Relaxed structures: Ni2AuSn2Sb2

Films of Ni2AuSn2Sb2 were cut with (0001) or (10-11) faces. Each has the bulk's composition, and bare surfaces. Indices refer to the conventional cell of the ordered crystal (R-3m). The in-plane lattice was held at the bulk's, and all atoms relaxed.

Ni2AuSn2Sb2 (R-3m), relaxed in LDA (SIESTA):
{"group": "R-3m", "cell": {"a": 4.263, "c": 26.14}, "sites": [["Au", "3a", 0, 0, 0], ["Ni", "6c", 0, 0, 0.1013], ["Sb", "6c", 0, 0, 0.2034], ["Sn", "6c", 0, 0, 0.3859]]}

The (0001) surface of Ni2AuSn2Sb2 (R-3m), 8.8 Å film, relaxed in r2SCAN (VASP):
7
Lattice="4.3035 0 0 -2.1518 3.727 0 0 0 19.8538" pbc="T T F"
Sb 0 0 6.391
Ni 0 2.485 7.273
Sn 2.152 1.242 8.354
Au 0 2.485 9.927
Sn 0 0 11.5
Ni 0 2.485 12.581
Sb 2.152 1.242 13.463

The (0001) surface of Ni2AuSn2Sb2 (R-3m), 8.8 Å film, relaxed in PBEsol (VASP):
7
Lattice="4.2798 0 0 -2.1399 3.7064 0 0 0 19.8538" pbc="T T F"
Sb 0 0 6.437
Ni 0 2.471 7.291
Sn 2.14 1.235 8.407
Au 0 2.471 9.927
Sn 0 0 11.446
Ni 0 2.471 12.563
Sb 2.14 1.235 13.417

The (0001) surface of Ni2AuSn2Sb2 (R-3m), 8.8 Å film, relaxed in LDA (SIESTA):
7
Lattice="4.2627 0 0 -2.1313 3.6916 0 0 0 19.8538" pbc="T T F"
Sb 0 0 6.459
Ni 0 2.461 7.324
Sn 2.131 1.231 8.429
Au 0 2.461 9.927
Sn 0 0 11.424
Ni 0 2.461 12.53
Sb 2.131 1.231 13.395

The (10-11) surface of Ni2AuSn2Sb2 (R-3m), 11.0 Å film, relaxed in LDA (SIESTA):
21
Lattice="4.2627 0 0 -2.1313 8.7997 0 0 0 23.1745" pbc="T T F"
Sn 2.131 7.003 6.704
Sb 0 3.126 7.122
Ni 0 5.715 7.769
Au 0 8.364 7.964
Ni 2.131 2.227 8.383
Sb 2.131 4.738 8.72
Sn 0 0.794 9.217
Sn 0 6.634 10.219
Sb 2.131 2.502 10.899
Ni 2.131 5.156 11.254
Au 2.131 7.772 11.587
Ni 0 1.589 11.92
Sb 0 4.243 12.275
Sn 2.131 0.111 12.955
Sn 2.131 5.952 13.958
Sb 0 2.007 14.454
Ni 0 4.519 14.791
Au 0 7.181 15.21
Ni 2.131 1.03 15.406
Sb 2.131 3.619 16.053
Sn 2.131 8.542 16.47
